Relaxed structures from a DFT study of an α-In2Se3-type monolayer of Ga2S3; at +2% biaxial strain

They can include metastable forms, forms that only their symmetry keeps from distorting, and reference structures, such as a clean host or a free molecule. Many lattices were held, and may come from another functional.

A free-standing sheet (2 Ga and 3 S atoms), relaxed in r2SCAN+rVV10:
5
Lattice="3.1738 -1.8324 0 3.1738 1.8324 0 0 0 20" pbc="T T F"
S 5.078 0 7.234
Ga 0.846 0 8.312
S 2.962 0 10
Ga 5.078 0 11.688
S 0.846 0 12.766

A free-standing sheet (2 Ga and 3 S atoms), relaxed in r2SCAN+rVV10:
5
Lattice="3.1738 -1.8324 0 3.1738 1.8324 0 0 0 20" pbc="T T F"
S 2.539 0 7.082
Ga 4.655 0 8.09
S 4.655 0 10.284
Ga 2.539 0 11.816
S 0.423 0 12.917

A free-standing sheet (2 Ga and 3 S atoms), relaxed in r2SCAN+rVV10:
5
Lattice="3.1738 -1.8324 0 3.1738 1.8324 0 0 0 20" pbc="T T F"
S 2.491 -1.204 7.006
Ga 1.395 0.641 8.034
S 2.358 0.349 10
Ga 4.798 -0.796 11.966
S 3.769 1.011 12.994

A free-standing sheet (2 Ga and 3 S atoms), relaxed in r2SCAN+rVV10 while held at one point of the path of reversal:
5
Lattice="3.1738 -1.8324 0 3.1738 1.8324 0 0 0 20" pbc="T T F"
S 2.491 -1.204 7.01
Ga 1.396 0.641 8.038
S 2.359 0.351 10.005
Ga 4.797 -0.798 11.972
S 3.768 1.009 13

A free-standing sheet (2 Ga and 3 S atoms), relaxed in r2SCAN with the lattice free:
5
Lattice="3.1245 -1.8039 0 3.1245 1.8039 0 0 0 20" pbc="T T F"
S 0 0 7.076
Ga 2.083 0 8.113
S 2.083 0 10.306
Ga 4.166 0 11.852
S 0 0 12.976

A free-standing sheet (2 Ga and 3 S atoms), relaxed in r2SCAN:
5
Lattice="3.187 -1.84 0 3.187 1.84 0 0 0 20" pbc="T T F"
S 5.099 0 7.235
Ga 0.85 0 8.307
S 2.974 0 10
Ga 5.099 0 11.693
S 0.85 0 12.765

A free-standing sheet (2 Ga and 3 S atoms), relaxed in r2SCAN:
5
Lattice="3.187 -1.84 0 3.187 1.84 0 0 0 20" pbc="T T F"
S 6.352 0 7.047
Ga 2.102 0 8.05
S 2.125 0 10.246
Ga 4.273 0 11.78
S 0.02 0 12.878

A free-standing sheet (2 Ga and 3 S atoms), relaxed in r2SCAN:
5
Lattice="3.187 -1.84 0 3.187 1.84 0 0 0 20" pbc="T T F"
S 2.55 0 7.084
Ga 4.674 0 8.087
S 4.674 0 10.283
Ga 2.55 0 11.819
S 0.425 0 12.915

A free-standing sheet (2 Ga and 3 S atoms), relaxed in r2SCAN:
5
Lattice="3.187 -1.84 0 3.187 1.84 0 0 0 20" pbc="T T F"
S 2.513 -1.197 7.001
Ga 1.413 0.654 8.022
S 2.352 0.36 10
Ga 4.814 -0.815 11.978
S 3.781 0.999 12.999

A free-standing sheet (2 Ga and 3 S atoms), relaxed in r2SCAN while held at one point of the path of reversal:
5
Lattice="3.187 -1.84 0 3.187 1.84 0 0 0 20" pbc="T T F"
S 2.526 -1.181 7.003
Ga 1.426 0.672 8.024
S 2.354 0.372 10.005
Ga 4.799 -0.839 11.987
S 3.768 0.977 13.007

A free-standing sheet (2 Ga and 3 S atoms), relaxed in PBEsol:
5
Lattice="3.1683 -1.8292 0 3.1683 1.8292 0 0 0 20" pbc="T T F"
S 5.069 0 7.241
Ga 0.845 0 8.327
S 2.957 0 10
Ga 5.069 0 11.673
S 0.845 0 12.759

A free-standing sheet (2 Ga and 3 S atoms), relaxed in PBEsol:
5
Lattice="3.1683 -1.8292 0 3.1683 1.8292 0 0 0 20" pbc="T T F"
S 0 0 7.039
Ga 2.112 0 8.059
S 2.112 0 10.257
Ga 4.224 0 11.767
S 0 0 12.878

A free-standing sheet (2 Ga and 3 S atoms), relaxed in PBEsol:
5
Lattice="3.1683 -1.8292 0 3.1683 1.8292 0 0 0 20" pbc="T T F"
S 2.535 0 7.081
Ga 4.647 0 8.1
S 4.647 0 10.299
Ga 2.535 0 11.81
S 0.422 0 12.919

A free-standing sheet (2 Ga and 3 S atoms), relaxed in PBEsol:
5
Lattice="3.1683 -1.8292 0 3.1683 1.8292 0 0 0 20" pbc="T T F"
S 2.453 -1.236 7.022
Ga 1.358 0.603 8.062
S 2.394 0.325 10
Ga 4.804 -0.746 11.938
S 3.776 1.055 12.978

A free-standing sheet (2 Ga and 3 S atoms), relaxed in PBEsol while held at one point of the path of reversal:
5
Lattice="3.1683 -1.8292 0 3.1683 1.8292 0 0 0 20" pbc="T T F"
S 2.454 -1.235 7.027
Ga 1.358 0.603 8.067
S 2.393 0.324 10.005
Ga 4.804 -0.746 11.943
S 3.776 1.054 12.983

A free-standing sheet (2 Ga and 3 S atoms), relaxed in LDA:
5
Lattice="3.14 -1.8129 0 3.14 1.8129 0 0 0 20" pbc="T T F"
S 5.024 0 7.26
Ga 0.837 0 8.341
S 2.931 0 10
Ga 5.024 0 11.659
S 0.837 0 12.74

A free-standing sheet (2 Ga and 3 S atoms), relaxed in LDA:
5
Lattice="3.14 -1.8129 0 3.14 1.8129 0 0 0 20" pbc="T T F"
S 0 0 7.059
Ga 2.094 0 8.072
S 2.094 0 10.257
Ga 4.186 0 11.753
S -0.001 0 12.86

A free-standing sheet (2 Ga and 3 S atoms), relaxed in LDA:
5
Lattice="3.14 -1.8129 0 3.14 1.8129 0 0 0 20" pbc="T T F"
S 2.512 0 7.1
Ga 4.605 0 8.112
S 4.605 0 10.297
Ga 2.512 0 11.795
S 0.419 0 12.9

A free-standing sheet (2 Ga and 3 S atoms), relaxed in LDA:
5
Lattice="3.14 -1.8129 0 3.14 1.8129 0 0 0 20" pbc="T T F"
S 2.414 -1.246 7.05
Ga 1.331 0.575 8.083
S 2.385 0.315 10
Ga 4.773 -0.715 11.917
S 3.751 1.07 12.95

A free-standing sheet (2 Ga and 3 S atoms), relaxed in LDA while held at one point of the path of reversal:
5
Lattice="3.14 -1.8129 0 3.14 1.8129 0 0 0 20" pbc="T T F"
S 2.419 -1.242 7.053
Ga 1.335 0.579 8.086
S 2.388 0.325 10.005
Ga 4.766 -0.724 11.925
S 3.746 1.062 12.957
